Relaxed point defects in Bi7Ta3O18 (P1)

Each is one defect in a periodic cell, named by the atoms that it adds and removes. Nearby atoms may have rearranged, and its site needn't be the most stable one. Unless it was free, the lattice is the bulk crystal's, which may come from another functional.

One interstitial S atom (Bi28O72STa12, charge +2), loosely relaxed in r2SCAN:
113
Lattice="-6.6454 -7.6149 0.0366 -6.665 7.6111 0.0318 1.1453 3.7917 -16.2097" pbc="T T T"
Bi -12.057 3.839 -16.07
Bi -5.363 3.803 -16.146
Bi -2.208 5.76 -16.129
Bi -8.881 1.947 -16.042
Bi -8.901 5.736 -16.03
O -1.031 3.843 -15.415
O -7.254 7.6 -15.425
O -4.335 -1.596 -15.285
O -7.169 0.022 -15.259
O -4.418 1.592 -15.291
O -4.37 5.955 -15.31
O -4.307 9.195 -15.295
O -7.765 3.813 -15.146
O -2.273 6.077 -13.772
O -8.876 1.65 -13.667
O -8.903 6.029 -13.724
O -2.218 1.628 -13.635
O -10.507 3.815 -13.608
O -3.833 3.804 -13.628
Ta -4.213 1.865 -13.442
Bi -1.129 3.89 -13.286
Ta -4.265 5.712 -13.253
Bi -7.358 7.599 -13.325
Ta -4.202 -1.893 -13.168
Bi -7.371 0.023 -13.201
Ta -10.922 1.92 -13.207
O -6.137 9.915 -13.247
O -6.098 -2.197 -13.113
Bi -7.753 3.762 -13.054
O -6.131 5.33 -13.137
O -4.582 0.018 -12.951
O -6.08 2.272 -13.008
O -4.658 7.612 -13.037
O -3.653 -2.148 -11.365
O -3.738 5.47 -11.388
S -1.734 1.934 -11.326
O -10.48 2.086 -11.328
O -3.354 2.063 -11.336
O -9.573 -0.057 -9.67
O -1.506 2.174 -9.717
Bi -6.197 -3.689 -9.589
O -2.972 -0.024 -9.635
O -8.129 2.265 -9.56
Bi -6.466 3.755 -9.598
O -8.06 -2.338 -9.54
Bi -6.935 -0.125 -9.469
Ta -9.985 1.848 -9.476
O -8.082 5.303 -9.474
Ta -3.289 5.632 -9.536
Bi -6.77 7.478 -9.469
Ta -3.303 -1.903 -9.436
O -5.402 1.524 -9.322
O -5.344 -1.663 -9.211
Ta -3.559 1.783 -9.176
O -3.733 3.728 -9.086
O -10.463 3.772 -9.069
O -11.961 1.513 -8.968
O -5.291 5.925 -9.031
O -6.455 -3.881 -7.527
O -6.44 3.705 -7.506
O -3.209 5.965 -7.466
O -3.244 -1.64 -7.427
O -7.005 -0.022 -7.399
O -3.236 1.55 -7.356
O -9.859 1.622 -7.407
O -7.011 7.562 -7.415
Bi -8.829 3.795 -6.659
Bi -12.02 1.847 -6.604
Bi -2.064 3.782 -6.629
Bi -5.273 5.678 -6.623
Bi -5.43 -1.964 -6.195
Bi -2.207 -0.104 -6.1
Bi -8.845 -0.039 -6.116
Bi -5.6 2.017 -6.086
O -4.214 -3.881 -5.803
O -4.22 3.84 -5.743
O -11.109 -0.094 -5.425
O -7.906 -2.245 -5.322
O -4.366 -0.099 -5.328
O -7.82 2.295 -5.299
O -1.333 2.244 -5.234
O -8.263 5.327 -5.071
O -5.664 -2.291 -3.885
O -7.282 0.003 -3.868
O -5.659 2.259 -3.791
O -0.704 -0.037 -3.725
O -5.677 -5.421 -3.575
Bi -4.102 -3.878 -3.387
O -5.762 5.333 -3.44
Ta -7.611 -1.881 -3.305
Ta -7.655 1.882 -3.275
Ta -0.993 1.898 -3.31
Bi -4.025 3.848 -3.31
Bi -11.212 -0.002 -3.196
O -9.538 1.508 -3.173
Ta -7.654 5.682 -3.248
O -9.516 -1.55 -3.103
Bi -4.547 0.041 -3.114
O -2.921 1.56 -2.979
O -7.908 -3.792 -2.841
O -7.96 3.758 -2.765
O -2.956 -1.545 -2.68
O -7.026 -1.513 -1.502
O -7.089 1.505 -1.467
O -7.224 -6.036 -1.335
O -7.43 6.013 -1.223
O -4.309 -3.806 -1.147
O -4.263 3.843 -1.111
O -11.091 -0.012 -0.72
O -4.434 0.046 -0.681
Bi -6.489 -3.846 -0.426
Bi -3.069 -1.813 -0.378
Bi -6.479 3.82 -0.421

One interstitial S atom (Bi28O72STa12, charge +4), loosely relaxed in r2SCAN:
113
Lattice="-6.6454 -7.6149 0.0366 -6.665 7.6111 0.0318 1.1453 3.7917 -16.2097" pbc="T T T"
Bi -12.079 3.796 -16.122
Bi -5.459 3.79 -16.121
Bi -8.999 1.9 -15.994
Bi -2.371 5.666 -16.013
Bi -2.299 1.925 -15.903
Bi -8.907 5.658 -15.877
O -4.502 5.965 -15.25
O -4.489 9.226 -15.267
O -4.431 -1.643 -15.24
O -7.231 -0.029 -15.249
O -4.434 1.593 -15.218
O -7.343 7.61 -15.167
O -7.885 3.746 -15.059
O -1.251 3.854 -15.104
O -9.048 1.563 -13.704
O -2.408 6.012 -13.715
O -2.368 1.631 -13.642
O -10.714 3.784 -13.627
O -4.049 3.796 -13.631
O -9.018 5.964 -13.643
Ta -4.406 -1.922 -13.201
Bi -7.542 -0.016 -13.181
Ta -11.071 1.886 -13.187
Ta -4.417 1.897 -13.158
Ta -4.414 5.69 -13.157
Bi -7.535 7.611 -13.104
O -6.269 -2.279 -12.984
O -4.781 -0.017 -12.964
O -6.287 2.243 -12.993
Bi -7.936 3.771 -12.955
Bi -1.288 3.816 -13.008
O -6.29 5.312 -12.966
O -4.862 7.598 -12.988
O -6.301 9.872 -13.009
O -3.717 -2.158 -11.408
O -10.375 2.103 -11.393
O -3.773 5.49 -11.363
O -3.816 2.125 -11.345
Bi -6.293 -3.78 -9.821
O -2.731 0.001 -9.796
O -1.296 2.32 -9.752
O -7.948 -2.32 -9.656
O -9.354 -0.017 -9.748
Bi -6.685 0.12 -9.66
O -7.883 2.228 -9.72
Bi -6.18 3.844 -9.656
O -7.9 5.36 -9.679
Ta -3.126 -1.915 -9.601
Ta -9.768 1.906 -9.582
Bi -6.666 7.477 -9.641
Ta -3.131 1.904 -9.547
Ta -3.164 5.712 -9.512
O -5.17 -1.587 -9.183
O -11.804 1.535 -9.147
O -10.125 3.791 -9.139
O -3.587 3.801 -9.09
O -5.204 5.954 -9.073
O -5.188 1.63 -9.013
O -6.161 -3.85 -7.719
O -3.129 -1.597 -7.551
O -6.839 -0.059 -7.56
O -6.867 7.705 -7.551
O -9.754 -1.614 -7.45
O -9.764 1.592 -7.52
O -3.082 1.62 -7.508
O -6.522 3.77 -7.543
Bi -5.301 -1.732 -6.994
Bi -11.964 1.732 -6.983
Bi -5.218 1.887 -6.665
Bi -8.527 3.786 -6.628
Bi -2.082 3.814 -6.612
Bi -5.252 5.685 -6.4
Bi -8.782 -0.023 -6.189
Bi -2.113 0.012 -6.221
O -4.156 3.793 -5.904
O -4.472 -3.774 -5.398
O -10.904 -0.09 -5.354
O -4.291 0.015 -5.446
O -7.813 5.372 -5.321
O -7.859 2.26 -5.23
O -8.323 -2.223 -5.06
O -1.65 2.227 -5.122
S -5.875 -3.795 -4.769
O -0.661 0.059 -3.864
O -5.812 -5.025 -3.836
O -5.832 -2.591 -3.801
O -7.329 -0.076 -3.758
O -5.587 5.419 -3.85
O -5.598 2.109 -3.601
Ta -7.508 5.776 -3.35
Ta -7.517 1.805 -3.311
Bi -4.168 3.775 -3.289
Ta -7.902 -1.89 -3.157
Bi -4.521 -0.074 -3.216
Ta -1.224 1.853 -3.23
O -2.8 -1.585 -3.083
Bi -11.169 0.064 -3.131
O -9.516 1.57 -3.005
Bi -10.161 3.796 -2.922
O -7.872 3.806 -2.848
O -8.1 -3.824 -2.736
O -9.663 -1.458 -2.665
O -2.981 1.411 -2.746
O -6.968 -6.053 -1.501
O -7.003 6.085 -1.519
O -7.034 -1.586 -1.45
O -7.217 1.552 -1.388
O -4.504 3.815 -1.143
O -4.219 -3.79 -0.952
O -4.55 0.011 -0.669
O -11.168 -0.007 -0.608
Bi -6.532 -3.808 -0.334
Bi -6.621 3.783 -0.348

One interstitial S atom (Bi28O72STa12, charge -1, atomic moments summing to 0.8 μB), loosely relaxed in r2SCAN:
113
Lattice="-6.6454 -7.6149 0.0366 -6.665 7.6111 0.0318 1.1453 3.7917 -16.2097" pbc="T T T"
Bi -5.586 3.812 -16.171
Bi -9.093 1.883 -15.856
Bi -2.453 5.64 -15.899
Bi -9.078 5.719 -15.86
Bi -2.499 1.861 -15.769
O -4.573 -1.617 -15.168
O -4.599 5.977 -15.181
O -4.575 9.247 -15.183
O -7.448 0.003 -15.122
O -4.752 1.574 -15.067
O -7.414 7.708 -15.075
O -8.005 3.808 -14.953
O -1.365 3.757 -14.936
O -9.162 1.603 -13.6
O -4.229 3.778 -13.575
O -9.169 6.029 -13.6
O -2.514 5.973 -13.647
O -10.852 3.801 -13.543
O -2.566 1.569 -13.419
Ta -4.522 -1.917 -13.099
Bi -7.666 -0.014 -13.063
Ta -11.196 1.908 -13.075
Ta -4.592 1.897 -13.057
Ta -4.534 5.68 -13.1
Bi -7.664 7.621 -13.014
O -6.398 -2.288 -12.874
O 0.239 2.247 -12.9
Bi -8.075 3.8 -12.858
Bi -1.403 3.802 -12.858
O -6.411 5.331 -12.855
O -4.931 7.602 -12.909
O -4.988 -0.023 -12.825
O -6.473 2.248 -12.794
O -3.795 -2.155 -11.351
O -3.803 5.453 -11.365
O -10.511 2.142 -11.314
O -3.982 2.181 -11.246
O -9.458 0.01 -9.818
O -2.842 0.013 -9.801
O -7.954 -2.294 -9.701
O -7.988 2.346 -9.728
O -1.341 2.325 -9.713
Bi -6.24 3.869 -9.675
O -7.988 5.321 -9.665
Bi -6.189 -3.757 -9.639
Ta -3.187 -1.878 -9.472
Bi -6.63 -0.025 -9.497
Ta -9.819 1.898 -9.463
Ta -3.18 1.917 -9.482
Ta -3.179 5.736 -9.477
Bi -6.612 7.629 -9.463
O -5.212 -1.628 -9.098
O -10.267 3.81 -9.062
O -3.604 3.832 -9.061
O -5.193 6.012 -9.124
O -11.833 1.605 -8.973
O -5.218 1.584 -8.96
O -6.377 3.796 -7.59
O -6.326 -3.818 -7.548
O -9.605 -1.55 -7.502
O -3.049 -1.603 -7.49
O -9.615 1.592 -7.493
O -3.087 1.627 -7.484
O -6.865 0.032 -7.415
O -6.849 7.65 -7.385
Bi -5.287 1.869 -6.656
Bi -8.634 3.758 -6.705
Bi -1.974 3.809 -6.732
Bi -12.063 1.886 -6.449
Bi -5.331 -2.028 -6.261
Bi -5.319 5.61 -6.343
Bi -2.124 -0.108 -6.157
Bi -8.736 0.012 -6.176
O -10.698 3.76 -5.655
O -3.971 3.78 -5.668
O -4.464 0.038 -5.51
O -0.896 2.313 -5.454
O -7.482 5.378 -5.549
O -7.656 -2.234 -5.376
O -11.011 -0.013 -5.408
O -7.723 2.27 -5.332
O -2.709 -1.501 -4.186
O -5.491 5.361 -3.985
O -7.049 7.64 -3.901
O -5.455 -5.387 -3.778
O -5.498 -2.211 -3.847
O -7.089 0.019 -3.777
O -5.507 2.182 -3.599
O -2.699 1.563 -3.471
Ta -0.798 1.924 -3.456
Ta -7.463 5.725 -3.533
Ta -7.515 -1.875 -3.364
Bi -4.291 -0.047 -3.355
Ta -7.487 1.902 -3.371
Bi -4.028 3.753 -3.355
Bi -3.99 -3.827 -3.349
O -9.377 -1.502 -3.255
Bi -11.067 0.028 -3.233
O -9.41 1.559 -3.218
O -7.75 -3.795 -2.954
O -7.757 3.861 -3.017
O -6.471 6.01 -1.705
S -2.057 -1.147 -1.559
O -7.02 -6.008 -1.531
O -7.066 -1.585 -1.478
O -7.225 1.642 -1.408
O -4.544 -3.786 -1.026
O -4.508 3.761 -0.97
O -4.664 0.007 -0.505
O -11.184 0.077 -0.501
Bi -6.638 3.814 -0.362
Bi -6.662 -3.787 -0.345
Bi -6.639 -7.586 -0.029

One interstitial S atom (Bi28O72STa12, charge +1, atomic moments summing to 0.7 μB), loosely relaxed in r2SCAN:
113
Lattice="-6.6454 -7.6149 0.0366 -6.665 7.6111 0.0318 1.1453 3.7917 -16.2097" pbc="T T T"
Bi -12.145 3.771 -16.131
Bi -5.462 3.776 -16.143
Bi -2.39 1.828 -16.045
Bi -8.987 1.883 -15.984
Bi -9.022 5.661 -15.958
Bi -2.354 5.702 -16.049
O -4.509 1.625 -15.268
O -7.404 7.568 -15.331
O -4.401 9.153 -15.26
O -4.48 -1.67 -15.243
O -7.308 -0.027 -15.192
O -1.22 3.843 -15.248
O -4.468 5.971 -15.231
O -7.92 3.787 -15.067
O -2.419 1.541 -13.776
O -9.053 5.967 -13.686
O -2.356 5.966 -13.724
O -9.027 1.596 -13.634
O -10.692 3.776 -13.578
O -3.999 3.775 -13.641
O -6.294 9.804 -13.348
Ta -11.05 1.872 -13.178
Ta -4.391 1.884 -13.174
Bi -1.304 3.881 -13.154
Ta -4.394 5.676 -13.153
Bi -7.536 7.613 -13.235
Ta -4.373 -1.939 -13.14
Bi -7.498 -0.003 -13.138
O -6.268 -2.287 -12.978
O -4.817 -0.028 -12.988
O -6.285 2.233 -13.028
Bi -7.924 3.768 -12.971
O -6.25 5.275 -12.99
O -4.782 7.577 -12.945
O -3.736 -2.143 -11.367
O -3.806 2.097 -11.373
O -3.705 5.452 -11.382
O -10.548 2.112 -11.315
S -0.69 2.072 -11.115
O -2.773 0.033 -9.826
O -9.527 -0.004 -9.736
O -1.411 2.397 -9.721
O -7.941 -2.229 -9.605
O -8.056 2.301 -9.631
Bi -6.309 3.813 -9.59
O -7.959 5.335 -9.624
Bi -6.035 -3.522 -9.526
Ta -3.163 -1.818 -9.459
Ta -9.91 1.892 -9.487
Ta -3.185 5.692 -9.475
Bi -6.814 -0.017 -9.439
Ta -3.461 1.831 -9.423
Bi -6.607 7.436 -9.415
O -5.183 -1.496 -9.141
O -5.289 1.558 -9.062
O -10.315 3.841 -9.068
O -3.596 3.763 -9.106
O -5.205 5.886 -9.108
O -11.867 1.55 -8.887
O -2.957 1.57 -7.552
O -9.712 -1.605 -7.474
O -3.012 -1.567 -7.523
O -6.423 3.74 -7.503
O -6.336 -3.808 -7.443
O -6.958 0.04 -7.367
O -9.758 1.618 -7.426
O -6.858 7.587 -7.336
Bi -8.72 3.814 -6.689
Bi -2.05 3.762 -6.706
Bi -11.953 1.852 -6.6
Bi -8.826 -0.057 -6.156
Bi -2.155 0.007 -6.18
Bi -5.541 1.935 -6.208
Bi -5.447 5.6 -6.199
Bi -5.449 -2.013 -6.111
O -10.732 3.812 -5.651
O -4.116 3.767 -5.741
O -11.089 -0.064 -5.408
O -4.377 -0.012 -5.389
O -7.691 2.269 -5.361
O -7.761 -2.264 -5.338
O -1.233 2.261 -5.285
O -7.772 5.349 -5.332
O -5.58 5.367 -3.862
O -5.587 -2.286 -3.833
O -7.171 -0.018 -3.841
O -0.534 -0.006 -3.808
O -5.564 2.2 -3.829
O -5.591 -5.415 -3.59
Ta -0.91 1.883 -3.362
Bi -4.051 -3.871 -3.326
Ta -7.587 -1.9 -3.307
Ta -7.564 1.856 -3.336
Bi -4.002 3.783 -3.347
Ta -7.591 5.7 -3.332
O -9.458 -1.54 -3.171
O -2.79 -1.54 -3.166
Bi -11.166 0.002 -3.217
Bi -4.442 0.014 -3.189
O -9.453 1.508 -3.249
O -2.832 1.527 -3.082
O -7.841 -3.807 -2.856
O -7.817 3.78 -2.894
O -7.067 -1.544 -1.481
O -7.079 1.545 -1.487
O -7.051 6.006 -1.479
O -7.192 -6.065 -1.38
O -4.443 -3.797 -1.052
O -4.45 3.835 -1.143
O -11.181 -0.046 -0.615
O -4.551 0.02 -0.63
Bi -6.609 -3.862 -0.377
Bi -6.592 3.793 -0.42

One interstitial S atom (Bi28O72STa12, charge +3, atomic moments summing to 0.7 μB), loosely relaxed in r2SCAN:
113
Lattice="-6.6454 -7.6149 0.0366 -6.665 7.6111 0.0318 1.1453 3.7917 -16.2097" pbc="T T T"
Bi -5.638 3.744 -16.138
Bi -12.122 3.788 -16.139
Bi -9.035 1.847 -15.995
Bi -9.034 5.687 -16.03
Bi -2.271 5.843 -15.804
Bi -2.276 1.606 -15.624
O -4.49 -1.643 -15.239
O -7.396 -0.112 -15.165
O -4.445 5.967 -15.188
O -4.497 9.22 -15.219
O -4.511 1.539 -15.139
O -7.647 3.768 -15.143
O -7.334 7.639 -15.076
O -1.418 3.694 -14.988
O -9.04 1.605 -13.68
O -9.061 5.947 -13.681
O -10.724 3.773 -13.598
O -4.133 3.76 -13.551
O -2.417 6.003 -13.597
O -2.442 1.48 -13.449
Ta -4.439 -1.944 -13.178
Bi -7.544 0.026 -13.059
Ta -11.104 1.878 -13.119
Ta -4.48 1.868 -13.094
Ta -4.439 5.662 -13.137
O -6.31 -2.332 -12.998
Bi -7.982 3.752 -13.021
O -6.339 5.329 -12.953
Bi -7.525 7.434 -12.983
O -4.883 7.579 -12.957
O -4.92 -0.048 -12.921
O -6.37 2.202 -12.924
Bi -1.291 3.762 -12.898
O -6.318 9.859 -12.931
O -3.773 -2.132 -11.389
O -10.418 2.089 -11.343
O -3.898 2.132 -11.294
O -3.803 5.488 -11.341
O -2.771 0.015 -9.808
O -1.283 2.304 -9.753
Bi -6.197 -3.816 -9.719
O -7.916 -2.286 -9.686
O -9.373 0.006 -9.747
O -7.928 2.306 -9.682
Bi -6.242 3.847 -9.682
O -7.942 5.337 -9.712
Ta -3.133 -1.885 -9.556
Bi -6.641 0.027 -9.56
Ta -9.796 1.905 -9.479
Ta -3.129 1.919 -9.518
Ta -3.129 5.721 -9.525
Bi -6.607 7.619 -9.498
O -5.183 -1.609 -9.07
O -10.211 3.814 -9.105
O -3.54 3.824 -9.092
O -11.823 1.613 -8.995
O -5.187 1.632 -9.001
O -5.157 6.03 -9.014
O -6.301 -3.829 -7.629
O -6.303 3.864 -7.575
O -9.695 -1.58 -7.457
O -3.07 -1.592 -7.535
O -6.87 0.018 -7.49
O -9.69 1.634 -7.469
O -3.066 1.625 -7.51
O -6.902 7.593 -7.426
Bi -5.258 -1.903 -6.756
Bi -5.222 1.977 -6.749
Bi -1.924 3.827 -6.691
Bi -8.744 3.809 -6.62
Bi -5.124 5.702 -6.633
Bi -11.951 1.943 -6.535
Bi -2.084 0.005 -6.205
Bi -8.706 0.055 -6.159
O -4.13 -3.8 -5.802
O -3.986 3.799 -5.754
O -4.419 0.005 -5.633
O -10.925 0.044 -5.401
O -1.028 2.253 -5.406
O -7.807 -2.233 -5.271
O -8.064 2.286 -5.16
O -8.259 5.381 -5.103
O -5.6 5.294 -3.963
O -0.568 -0.019 -3.849
O -5.577 -5.36 -3.712
O -7.221 0.046 -3.746
O -5.691 2.272 -3.657
Bi -4.894 0.175 -3.572
O -5.646 -2.176 -3.525
Bi -4.168 -3.781 -3.372
O -2.847 1.603 -3.386
Ta -0.918 1.899 -3.422
Bi -4.003 3.718 -3.412
Ta -7.335 5.657 -3.416
Ta -7.64 -1.916 -3.319
Ta -7.705 1.971 -3.255
O -9.528 -1.527 -3.15
Bi -11.121 0.039 -3.233
O -7.897 -3.815 -2.9
O -9.552 1.552 -2.903
O -2.793 -1.35 -2.762
O -7.847 3.85 -2.757
O -7.116 -6.029 -1.469
S -2.71 -0.467 -1.515
O -6.912 6.042 -1.512
O -7.374 -1.573 -1.34
O -7.229 1.569 -1.335
O -4.43 -3.894 -1.051
O -4.151 -0.122 -1.104
O -4.385 3.794 -0.98
O -11.188 0.012 -0.518
Bi -6.586 -3.837 -0.388
Bi -6.558 3.776 -0.341
